Relaxed crystal structures

Na2CdGeS4 (I-4), relaxed in HSEsol:
{"group": "I-4", "cell": {"a": 6.345, "c": 9.68}, "sites": [["Na", "2a", 0, 0, 0], ["Na", "2c", 0, 0.5, 0.25], ["Cd", "2b", 0, 0, 0.5], ["Ge", "2d", 0, 0.5, 0.75], ["S", "8g", 0.1968, 0.2795, 0.6301]]}

Li2CdGeS4 (Pmn21), relaxed in HSEsol:
{"group": "Pmn2_1", "cell": {"a": 7.687, "b": 6.808, "c": 6.344}, "sites": [["Li", "4b", 0.2543, 0.33, 0], ["Cd", "2a", 0, 0.8521, 0.9985], ["Ge", "2a", 0, 0.1737, 0.5009], ["S", "4b", 0.23, 0.3322, 0.3797], ["S", "2a", 0, 0.1921, 0.8482], ["S", "2a", 0, 0.8651, 0.397]]}

Li2CdSnS4 (Pmn21), relaxed in HSEsol:
{"group": "Pmn2_1", "cell": {"a": 7.914, "b": 6.931, "c": 6.471}, "sites": [["Li", "4b", 0.252, 0.3317, 0], ["Cd", "2a", 0, 0.8425, 0.9998], ["Sn", "2a", 0, 0.1697, 0.5022], ["S", "4b", 0.2415, 0.3376, 0.3744], ["S", "2a", 0, 0.1843, 0.8705], ["S", "2a", 0, 0.8425, 0.3905]]}

Na2ZnSnS4 (I-4), relaxed in HSEsol:
{"group": "I-4", "cell": {"a": 6.373, "c": 9.5}, "sites": [["Na", "2a", 0, 0, 0], ["Na", "2c", 0, 0.5, 0.25], ["Zn", "2b", 0, 0, 0.5], ["Sn", "2d", 0, 0.5, 0.75], ["S", "8g", 0.1977, 0.251, 0.618]]}

Na2ZnSiS4 (Pc), relaxed in HSEsol:
{"group": "Pn", "cell": {"a": 8.89, "b": 6.371, "c": 6.235, "beta": 90.18}, "sites": [["Na", "2a", 0.742, 0.2984, 0.995], ["Na", "2a", 0.0027, 0.81, -0.0122], ["Zn", "2a", 0.2488, 0.3019, 0.0183], ["Si", "2a", -0.0028, 0.1905, 0.5212], ["S", "2a", 0.2034, 0.2895, 0.3865], ["S", "2a", 0.7972, 0.3466, 0.4261], ["S", "2a", 0.0209, 0.2268, 0.8581], ["S", "2a", 0.9686, 0.8704, 0.4337]]}

Li2ZnSiSe4 (Pc), relaxed in HSEsol:
{"group": "Pn", "cell": {"a": 8.155, "b": 6.756, "c": 6.464, "beta": 89.7}, "sites": [["Li", "2a", 0.746, 0.3247, 0.998], ["Li", "2a", 0.005, 0.8454, 0.9895], ["Zn", "2a", 0.2559, 0.3172, -0.0002], ["Si", "2a", 0.0027, 0.1797, 0.4983], ["Se", "2a", 0.2353, 0.3221, 0.3782], ["Se", "2a", 0.774, 0.3361, 0.3856], ["Se", "2a", 0.0043, 0.1916, 0.8491], ["Se", "2a", 0.9976, 0.863, 0.3827]]}

Na2ZnSiS4 (Pna21), relaxed in HSEsol:
{"group": "Pna2_1", "cell": {"a": 11.956, "b": 9.281, "c": 6.124}, "sites": [["Na", "4a", 0.1011, 0.007, 0.995], ["Na", "4a", 0.1178, 0.7319, 0.4891], ["Zn", "4a", 0.1705, 0.5064, 0.0262], ["Si", "4a", 0.0953, 0.2807, 0.5332], ["S", "4a", 0.1824, 0.455, 0.3975], ["S", "4a", 0.1405, 0.0659, 0.4375], ["S", "4a", 0.1215, 0.2884, 0.8762], ["S", "4a", 0.923, 0.2829, 0.454]]}

Li2ZnSiSe4 (Pna21), relaxed in HSEsol:
{"group": "Pna2_1", "cell": {"a": 13.522, "b": 8.145, "c": 6.462}, "sites": [["Li", "4a", 0.1606, 0.0058, 1.0043], ["Li", "4a", 0.0766, 0.7598, 0.495], ["Zn", "4a", 0.1601, 0.516, 0.0044], ["Si", "4a", 0.0902, 0.2643, 0.5028], ["Se", "4a", 0.1641, 0.4941, 0.3832], ["Se", "4a", 0.1663, 0.0323, 0.3909], ["Se", "4a", 0.0963, 0.2645, 0.8536], ["Se", "4a", 0.9321, 0.2439, 0.3893]]}

Li2ZnSiSe4 (I-4), relaxed in HSEsol:
{"group": "I-4", "cell": {"a": 5.814, "c": 10.504}, "sites": [["Li", "2a", 0, 0, 0], ["Li", "2c", 0, 0.5, 0.25], ["Zn", "2b", 0, 0, 0.5], ["Si", "2d", 0, 0.5, 0.75], ["Se", "8g", 0.2238, 0.2682, 0.6285]]}

Li2ZnSiSe4 (Pmn21), relaxed in HSEsol:
{"group": "Pmn2_1", "cell": {"a": 7.672, "b": 7.107, "c": 6.486}, "sites": [["Li", "4b", 0.2545, 0.3304, 0.998], ["Zn", "2a", 0, 0.8565, -0.0063], ["Si", "2a", 0, 0.1644, 0.4962], ["Se", "4b", 0.239, 0.3254, 0.386], ["Se", "2a", 0, 0.1684, 0.8455], ["Se", "2a", 0, 0.8684, 0.3723]]}

Li2ZnSiSe4 (P21/c), relaxed in HSEsol:
{"group": "P2_1/n", "cell": {"a": 8.31, "b": 13.736, "c": 6.438, "beta": 89.41}, "sites": [["Li", "4e", 0.9817, 0.1618, 0.3092], ["Li", "4e", 0.7305, 0.4258, 0.2151], ["Zn", "4e", 0.4809, 0.1576, 0.3193], ["Si", "4e", 0.232, 0.4056, 0.3144], ["Se", "4e", 0.0051, 0.3352, 0.2016], ["Se", "4e", 0.4572, 0.3273, 0.2039], ["Se", "4e", 0.2647, 0.5609, 0.2057], ["Se", "4e", 0.2276, 0.4027, 0.6671]]}
